Relaxed structures from a DFT study of the reaction BH3(g) + H* → BH2* + H2(g) (exchange with a surface group; the two bonds swap partners) at a surface Si atom on H-covered Si(001)-2×1

They can include metastable forms and reference structures, such as a clean host or a free molecule. Learned potentials proposed many of the starting structures, and made any amorphous part.

A slab (BH49Si112), relaxed in r2SCAN+rVV10 with the first 64 atoms held:
162
Lattice="15.3748 0 0 0 15.3748 0 0 0 25" pbc="T T F"
H 1.922 0.789 6
H 5.766 0.789 6
H 9.609 0.789 6
H 13.453 0.789 6
H 1.922 3.055 6
H 5.766 3.055 6
H 9.609 3.055 6
H 13.453 3.055 6
H 1.922 4.633 6
H 5.766 4.633 6
H 9.609 4.633 6
H 13.453 4.633 6
H 1.922 6.899 6
H 5.766 6.899 6
H 9.609 6.899 6
H 13.453 6.899 6
H 1.922 8.476 6
H 5.766 8.476 6
H 9.609 8.476 6
H 13.453 8.476 6
H 1.922 10.742 6
H 5.766 10.742 6
H 9.609 10.742 6
H 13.453 10.742 6
H 1.922 12.32 6
H 5.766 12.32 6
H 9.609 12.32 6
H 13.453 12.32 6
H 1.922 14.586 6
H 5.766 14.586 6
H 9.609 14.586 6
H 13.453 14.586 6
Si 1.922 1.922 6.968
Si 5.766 1.922 6.968
Si 9.609 1.922 6.968
Si 13.453 1.922 6.968
Si 1.922 5.766 6.968
Si 5.766 5.766 6.968
Si 9.609 5.766 6.968
Si 13.453 5.766 6.968
Si 1.922 9.609 6.968
Si 5.766 9.609 6.968
Si 9.609 9.609 6.968
Si 13.453 9.609 6.968
Si 1.922 13.453 6.968
Si 5.766 13.453 6.968
Si 9.609 13.453 6.968
Si 13.453 13.453 6.968
Si 0 1.922 8.327
Si 3.844 1.922 8.327
Si 7.687 1.922 8.327
Si 11.531 1.922 8.327
Si 0 5.766 8.327
Si 3.844 5.766 8.327
Si 7.687 5.766 8.327
Si 11.531 5.766 8.327
Si 0 9.609 8.327
Si 3.844 9.609 8.327
Si 7.687 9.609 8.327
Si 11.531 9.609 8.327
Si 0 13.453 8.327
Si 3.844 13.453 8.327
Si 7.687 13.453 8.327
Si 11.531 13.453 8.327
Si 3.878 0 9.685
Si 7.655 0 9.685
Si 11.565 0 9.684
Si 15.341 0 9.684
Si 3.872 3.841 9.679
Si 7.663 3.847 9.69
Si 11.559 3.848 9.691
Si 15.344 3.841 9.678
Si 3.871 7.687 9.68
Si 7.654 7.687 9.682
Si 11.566 7.687 9.685
Si 15.34 7.687 9.682
Si 3.873 11.534 9.679
Si 7.663 11.528 9.69
Si 11.559 11.527 9.691
Si 15.344 11.534 9.678
Si 1.922 0 10.957
Si 9.61 0 10.958
Si 1.921 3.841 10.956
Si 9.609 3.862 10.988
Si 1.919 7.687 10.957
Si 9.606 7.687 10.959
Si 1.921 11.533 10.956
Si 9.609 11.513 10.988
Si 5.767 0 11.128
Si 13.454 0 11.127
Si 5.761 3.832 11.113
Si 13.46 3.836 11.115
Si 5.761 7.687 11.114
Si 13.456 7.687 11.126
Si 5.761 11.543 11.113
Si 13.46 11.538 11.115
Si 1.922 1.921 12.273
Si 9.611 1.922 12.279
Si 1.918 5.764 12.27
Si 9.63 5.803 12.316
Si 1.918 9.611 12.27
Si 9.629 9.572 12.316
Si 1.922 13.454 12.273
Si 9.611 13.453 12.279
Si 5.768 1.921 12.53
Si 13.453 1.922 12.527
Si 5.744 5.755 12.497
Si 13.46 5.751 12.51
Si 5.744 9.619 12.497
Si 13.46 9.623 12.51
Si 5.768 13.453 12.53
Si 13.452 13.453 12.527
Si 0.109 1.922 13.766
Si 3.734 1.921 13.766
Si 7.8 1.924 13.773
Si 11.423 1.925 13.772
Si 7.748 5.744 13.764
Si 0.107 5.763 13.762
Si 3.73 5.762 13.76
Si 11.463 5.786 13.786
Si 0.107 9.611 13.762
Si 3.73 9.613 13.76
Si 7.748 9.631 13.765
Si 11.462 9.589 13.786
Si 11.423 13.449 13.772
Si 0.109 13.453 13.766
Si 3.734 13.453 13.766
Si 7.8 13.451 13.773
Si 0.717 0 14.986
Si 3.126 0 14.987
Si 8.409 0 14.991
Si 10.818 0 14.989
Si 0.717 3.844 14.985
Si 3.125 3.843 14.985
Si 8.416 3.844 14.996
Si 10.825 3.855 14.986
Si 0.716 7.687 14.98
Si 3.127 7.687 14.976
Si 8.24 7.687 14.952
Si 0.717 11.53 14.985
Si 3.125 11.532 14.985
Si 8.416 11.531 14.996
Si 10.825 11.52 14.986
Si 11.25 7.687 15.151
H 12.422 7.689 16.086
H 0.182 0 16.379
H 3.662 0 16.38
H 7.873 0 16.385
H 11.352 0.001 16.383
H 0.182 3.845 16.379
H 3.665 3.849 16.377
H 7.878 3.848 16.387
H 11.347 3.842 16.384
H 0.192 7.687 16.376
H 3.666 7.687 16.369
B 9.552 7.685 16.361
H 0.182 11.529 16.379
H 3.664 11.527 16.377
H 7.877 11.526 16.387
H 11.347 11.533 16.384
H 9.664 6.644 16.958
H 9.664 8.723 16.962
